Relaxed surfaces of YPdGa2 (Cmcm)

Miller indices refer to the conventional cell with roughly a = 4.4 Å, b = 10.1 Å, c = 6.6 Å. A slab's termination, or an adsorbate's site, needn't be the most stable one. Unless it was free, the lattice is the bulk crystal's, which may come from another functional.

A (010) slab (12 Ga, 6 Pd and 6 Y atoms), relaxed in r2SCAN+rVV10:
24
Lattice="4.3963 0 0 0 6.5469 0 0 0 28.6132" pbc="T T F"
Y 0 4.91 7.73
Ga 2.198 0.36 8.064
Ga 2.198 2.914 8.064
Pd 0 1.637 8.697
Pd 2.198 4.91 9.885
Ga 0 3.603 10.462
Ga 0 6.217 10.462
Y 2.198 1.637 10.954
Y 2.198 4.91 12.723
Ga 0 0.36 13.027
Ga 0 2.914 13.027
Pd 2.198 1.637 13.845
Pd 0 4.91 14.768
Ga 2.198 3.633 15.586
Ga 2.198 6.187 15.586
Y 0 1.637 15.89
Y 0 4.91 17.66
Ga 2.198 0.33 18.152
Ga 2.198 2.944 18.152
Pd 0 1.637 18.729
Pd 2.198 4.91 19.917
Ga 0 3.633 20.549
Ga 0 6.187 20.549
Y 2.198 1.637 20.883

A (010) slab with Ga6Y2 beyond the crystal's formula (26 Ga, 10 Pd and 12 Y atoms), relaxed in r2SCAN+rVV10:
48
Lattice="6.5469 0 0 0 8.7926 0 0 0 29.4137" pbc="T T F"
Ga 4.91 0 7.708
Pd 4.91 4.396 7.945
Ga 3.62 2.199 8.309
Ga 6.2 2.199 8.309
Ga 3.62 6.594 8.309
Ga 6.2 6.594 8.309
Y 1.637 0 8.686
Y 1.637 4.396 8.723
Y 4.91 4.396 10.6
Y 4.91 0 10.707
Ga 0.364 2.181 10.927
Ga 2.91 2.181 10.927
Ga 0.364 6.611 10.927
Ga 2.91 6.611 10.927
Pd 1.637 4.396 11.644
Pd 1.637 0 11.677
Pd 4.91 2.22 12.712
Pd 4.91 6.572 12.712
Ga 3.618 0 13.441
Ga 6.202 0 13.441
Ga 3.621 4.396 13.438
Ga 6.2 4.396 13.438
Y 1.637 2.209 13.811
Y 1.637 6.583 13.811
Y 4.91 2.187 15.602
Y 4.91 6.606 15.602
Ga 0.347 0 15.976
Ga 2.926 0 15.976
Ga 0.345 4.396 15.972
Ga 2.929 4.396 15.972
Pd 1.637 2.176 16.702
Pd 1.637 6.617 16.702
Pd 4.91 4.396 17.737
Pd 4.91 0 17.769
Ga 3.637 2.215 18.487
Ga 6.183 2.215 18.487
Ga 3.637 6.578 18.487
Ga 6.183 6.578 18.487
Y 1.637 4.396 18.707
Y 1.637 0 18.813
Y 4.91 0 20.691
Y 4.91 4.396 20.727
Ga 0.347 2.197 21.104
Ga 2.927 2.197 21.104
Ga 0.347 6.595 21.104
Ga 2.927 6.595 21.104
Pd 1.637 0 21.469
Ga 1.637 4.396 21.705

A (010) slab with Pd3Y beyond the crystal's formula (22 Ga, 14 Pd and 12 Y atoms), relaxed in r2SCAN+rVV10:
48
Lattice="6.5469 0 0 0 8.7926 0 0 0 28.6132" pbc="T T F"
Y 5.185 4.432 7.759
Y 4.844 8.687 7.766
Ga 0.509 1.961 7.899
Ga 2.715 6.373 7.929
Ga 3.092 2.302 8.07
Pd 0.315 6.678 8.561
Pd 1.981 0.047 8.694
Pd 1.592 4.226 8.69
Pd 5.173 2.196 9.809
Pd 4.52 6.575 9.867
Ga 6.281 8.642 10.346
Ga 3.62 4.245 10.444
Ga 6.219 4.554 10.475
Ga 3.707 0.138 10.582
Y 1.576 2.183 10.943
Y 1.758 6.596 10.983
Y 4.932 2.198 12.678
Y 4.926 6.596 12.706
Ga 0.357 4.419 13.038
Ga 2.914 4.364 13.029
Ga 0.381 8.767 12.979
Ga 2.944 0.033 13.109
Pd 1.571 2.194 13.839
Pd 1.669 6.596 13.86
Pd 4.976 0.004 14.774
Pd 4.877 4.395 14.753
Ga 3.603 2.166 15.504
Ga 6.166 2.224 15.634
Ga 3.633 6.627 15.585
Ga 6.19 6.572 15.575
Y 1.614 0 15.935
Y 1.621 4.395 15.907
Y 4.789 4.394 17.63
Y 4.971 0.015 17.67
Ga 2.84 2.06 18.032
Ga 0.328 6.437 18.138
Ga 2.927 6.746 18.169
Ga 0.266 2.349 18.268
Pd 2.027 4.416 18.746
Pd 1.374 0.002 18.804
Pd 4.566 2.151 19.919
Pd 4.955 6.765 19.924
Pd 6.232 4.313 20.052
Ga 3.455 8.689 20.543
Ga 6.038 0.238 20.715
Ga 3.832 4.618 20.684
Y 1.702 2.304 20.848
Y 1.362 6.559 20.854

A (010) slab with Ga6Pd2 beyond the crystal's formula (26 Ga, 12 Pd and 10 Y atoms), relaxed in r2SCAN+rVV10:
48
Lattice="4.3963 0 0 0 13.0938 0 0 0 28.6132" pbc="T T F"
Y 0 11.451 7.675
Ga 0 4.914 7.816
Ga 2.198 0.35 8.008
Ga 2.198 9.464 8.001
Ga 2.198 2.961 8.2
Ga 2.198 6.845 8.19
Pd 0 1.599 8.685
Pd 0 8.208 8.688
Pd 2.198 4.904 9.819
Pd 2.198 11.46 9.867
Ga 0 10.146 10.425
Ga 0 12.772 10.432
Ga 0 3.602 10.462
Ga 0 6.202 10.462
Y 2.198 1.643 10.975
Y 2.198 8.173 10.955
Y 2.198 4.904 12.712
Y 2.198 11.462 12.688
Ga 0 0.366 13.025
Ga 0 6.896 13.042
Ga 0 9.457 13.009
Ga 0 2.919 13.059
Pd 2.198 8.183 13.833
Pd 2.198 1.635 13.872
Pd 0 11.459 14.741
Pd 0 4.911 14.78
Ga 2.198 3.637 15.604
Ga 2.198 6.198 15.571
Ga 2.198 10.174 15.554
Ga 2.198 12.728 15.588
Y 0 1.632 15.925
Y 0 8.19 15.901
Y 0 11.451 17.638
Y 0 4.92 17.658
Ga 2.198 0.322 18.181
Ga 2.198 2.948 18.188
Ga 2.198 6.892 18.151
Ga 2.198 9.492 18.152
Pd 0 1.634 18.746
Pd 0 8.19 18.794
Pd 2.198 4.886 19.925
Pd 2.198 11.495 19.928
Ga 0 6.249 20.424
Ga 0 10.133 20.413
Ga 0 3.63 20.612
Ga 0 12.743 20.606
Ga 2.198 8.18 20.798
Y 2.198 1.643 20.938

A (010) slab with Ga10Pd2 beyond the crystal's formula (26 Ga, 10 Pd and 8 Y atoms), relaxed in r2SCAN+rVV10:
44
Lattice="6.5469 0 0 0 8.7926 0 0 0 27.8428" pbc="T T F"
Ga 0.261 4.526 7.791
Ga 3.012 4.526 7.791
Ga 0.262 8.671 7.795
Ga 3.012 8.671 7.795
Ga 1.637 2.199 8.291
Pd 1.637 6.598 8.329
Pd 4.91 4.404 9.386
Pd 4.91 8.782 9.39
Ga 3.642 2.196 10.01
Ga 6.178 2.196 10.01
Ga 3.617 6.595 10.018
Ga 6.203 6.595 10.018
Y 1.637 0.036 10.62
Y 1.637 4.36 10.61
Y 4.91 0.005 12.272
Y 4.91 4.391 12.256
Ga 0.352 2.198 12.684
Ga 2.921 2.198 12.684
Ga 0.358 6.595 12.656
Ga 2.916 6.595 12.656
Pd 1.637 0.003 13.473
Pd 1.637 4.394 13.455
Pd 4.91 2.2 14.388
Pd 4.91 6.592 14.37
Ga 3.631 0 15.186
Ga 6.189 0 15.186
Ga 3.626 4.396 15.158
Ga 6.195 4.396 15.158
Y 1.637 2.204 15.587
Y 1.637 6.589 15.571
Y 4.91 2.235 17.232
Y 4.91 6.559 17.223
Ga 0.343 -0.001 17.825
Ga 2.93 -0.001 17.825
Ga 0.369 4.399 17.832
Ga 2.904 4.399 17.832
Pd 1.637 2.191 18.457
Pd 1.637 6.605 18.453
Pd 4.91 8.789 19.514
Ga 4.91 4.395 19.552
Ga 3.535 6.716 20.048
Ga 6.285 6.716 20.048
Ga 3.535 2.068 20.052
Ga 6.286 2.068 20.052

A (010) slab with Ga6 beyond the crystal's formula (14 Ga, 4 Pd and 4 Y atoms), relaxed in r2SCAN+rVV10:
22
Lattice="4.3963 0 0 0 6.5469 0 0 0 27.8428" pbc="T T F"
Ga 0 0.147 7.719
Ga 0 3.126 7.719
Ga 2.198 1.637 8.256
Pd 0 4.91 9.469
Ga 2.198 3.639 10.065
Ga 2.198 6.181 10.065
Y 0 1.637 10.571
Y 0 4.91 12.31
Ga 2.198 0.362 12.656
Ga 2.198 2.912 12.656
Pd 0 1.637 13.452
Pd 2.198 4.91 14.391
Ga 0 3.635 15.187
Ga 0 6.185 15.187
Y 2.198 1.637 15.533
Y 2.198 4.91 17.271
Ga 0 0.366 17.778
Ga 0 2.908 17.778
Pd 2.198 1.637 18.373
Ga 0 4.91 19.587
Ga 2.198 3.421 20.124
Ga 2.198 6.4 20.124
